Relaxed crystal structures

LuGaBr (P-3m1), relaxed in r2SCAN+rVV10:
{"group": "P-3m1", "cell": {"a": 4.005, "c": 10.561}, "sites": [["Lu", "2c", 0, 0, 0.1888], ["Ga", "2d", "1/3", "2/3", 0.035], ["Br", "2d", "1/3", "2/3", 0.6468]]}

LaHBr (R-3m), relaxed in r2SCAN+rVV10:
{"group": "R-3m", "cell": {"a": 4.124, "c": 29.673}, "sites": [["La", "6c", 0, 0, 0.2167], ["H", "6c", 0, 0, 0.1359], ["Br", "6c", 0, 0, 0.3857]]}

CsRbBr (P3m1), relaxed in r2SCAN+rVV10:
{"group": "P3m1", "cell": {"a": 4.945, "c": 8.826}, "sites": [["Br", "1a", 0, 0, 0], ["Rb", "1b", "1/3", "2/3", 0.2273], ["Cs", "1c", "2/3", "1/3", 0.75]]}

RbKBr (P3m1), relaxed in r2SCAN+rVV10:
{"group": "P3m1", "cell": {"a": 4.677, "c": 8.303}, "sites": [["Br", "1a", 0, 0, 0], ["Rb", "1b", "1/3", "2/3", 0.2578], ["K", "1c", "2/3", "1/3", 0.7699]]}

ScHBr (R-3m), relaxed in r2SCAN+rVV10:
{"group": "R-3m", "cell": {"a": 3.568, "c": 27.859}, "sites": [["Sc", "6c", 0, 0, 0.2109], ["H", "6c", 0, 0, 0.1391], ["Br", "6c", 0, 0, 0.3922]]}

ThHBr (R-3m), relaxed in r2SCAN+rVV10:
{"group": "R-3m", "cell": {"a": 3.692, "c": 32.757}, "sites": [["Th", "6c", 0, 0, 0.2194], ["H", "6c", 0, 0, 0.1468], ["Br", "6c", 0, 0, 0.3821]]}

ThOBr (R-3m), relaxed in r2SCAN+rVV10:
{"group": "R-3m", "cell": {"a": 4.048, "c": 29.998}, "sites": [["Th", "6c", 0, 0, 0.213], ["O", "6c", 0, 0, 0.1346], ["Br", "6c", 0, 0, 0.3852]]}

RbKBr (P-3m1), relaxed in r2SCAN+rVV10:
{"group": "P-3m1", "cell": {"a": 4.732, "c": 32.567}, "sites": [["K", "2d", "1/3", "2/3", 0.061], ["K", "2c", 0, 0, 0.1851], ["Br", "2d", "2/3", "1/3", 0.2429], ["Rb", "2d", "1/3", "2/3", 0.3063], ["Br", "2c", 0, 0, 0.3686], ["Rb", "2d", "2/3", "1/3", 0.433]]}

LuBrF (R-3m), relaxed in r2SCAN+rVV10:
{"group": "R-3m", "cell": {"a": 3.891, "c": 28.729}, "sites": [["Lu", "6c", 0, 0, 0.2131], ["F", "6c", 0, 0, 0.131], ["Br", "6c", 0, 0, 0.3891]]}

LuHBr (R-3m), relaxed in PBE:
{"group": "R-3m", "cell": {"a": 3.722, "c": 31.674}, "sites": [["Lu", "6c", 0, 0, 0.2076], ["H", "6c", 0, 0, 0.1404], ["Br", "6c", 0, 0, 0.4005]]}
